Relaxed structures from a DFT study of the fcc Ir(111) / 3.5 S atoms per nm² / fcc Ir(111) junction

They can include metastable forms and reference structures, such as a clean host or a free molecule. Learned potentials proposed many of the starting structures, and made any amorphous part.

One of the parted halves (Ir51S2, net moment 1.8 μB), relaxed in r2SCAN with the first 18 atoms held:
53
Lattice="8.1564 0 0 -4.0782 7.0637 0 0 0 34" pbc="T T F"
Ir 0.002 1.571 24.198
Ir 2.721 1.571 24.198
Ir 5.44 1.571 24.198
Ir -1.357 3.925 24.198
Ir 1.361 3.925 24.198
Ir 4.08 3.925 24.198
Ir -2.717 6.28 24.198
Ir 0.002 6.28 24.198
Ir 2.721 6.28 24.198
Ir 0.002 0.001 26.418
Ir 2.721 0.001 26.418
Ir 5.44 0.001 26.418
Ir -1.357 2.355 26.418
Ir 1.361 2.355 26.418
Ir 4.08 2.355 26.418
Ir -2.717 4.71 26.418
Ir 0.002 4.71 26.418
Ir 2.721 4.71 26.418
S -0.001 0.061 13.713
S 4.077 3.691 13.795
Ir 4.075 5.469 15.307
Ir 1.305 0.854 15.432
Ir 6.849 0.854 15.431
Ir 2.646 3.092 15.429
Ir 5.507 3.091 15.429
Ir -0.002 3.11 15.487
Ir 2.757 1.538 17.533
Ir 5.395 1.534 17.535
Ir -1.365 3.975 17.544
Ir 1.362 3.973 17.544
Ir -2.696 6.258 17.526
Ir 2.692 6.26 17.526
Ir -0.002 1.569 17.623
Ir 4.078 3.914 17.554
Ir -0.001 6.274 17.604
Ir 2.713 0.001 19.757
Ir 5.44 0.001 19.755
Ir 8.155 -0.001 19.757
Ir 1.367 2.361 19.764
Ir 4.077 2.351 19.813
Ir 6.788 2.362 19.763
Ir -2.72 4.712 19.775
Ir -0.001 4.708 19.774
Ir 2.72 4.714 19.775
Ir 1.362 0.783 21.973
Ir 4.077 0.783 22.005
Ir 6.792 0.782 21.974
Ir -0.001 3.145 21.97
Ir 2.722 3.145 22.01
Ir 5.433 3.144 22.01
Ir -1.359 5.495 22.014
Ir 1.359 5.494 22.014
Ir 4.077 5.491 22.013
